Relaxed crystal structures

MgOs2Si2 (I4/mmm), relaxed in r2SCAN:
{"group": "I4/mmm", "cell": {"a": 4.141, "c": 9.262}, "sites": [["Mg", "2a", 0, 0, 0], ["Os", "4d", 0, 0.5, 0.25], ["Si", "4e", 0, 0, 0.3736]]}

La2AlSi2 (Immm), relaxed in r2SCAN:
{"group": "Immm", "cell": {"a": 4.259, "b": 5.812, "c": 9.53}, "sites": [["La", "4j", 0.5, 0, 0.2902], ["Al", "2a", 0, 0, 0], ["Si", "4h", 0, 0.2091, 0.5]]}

La2AlSi2 (Cmcm), relaxed in r2SCAN:
{"group": "Cmcm", "cell": {"a": 4.508, "b": 26.089, "c": 4.147}, "sites": [["La", "4c", 0, 0.433, 0.25], ["La", "4c", 0, 0.7048, 0.25], ["Al", "4c", 0, 0.1167, 0.25], ["Si", "4c", 0, 0.0222, 0.25], ["Si", "4c", 0, 0.8308, 0.25]]}
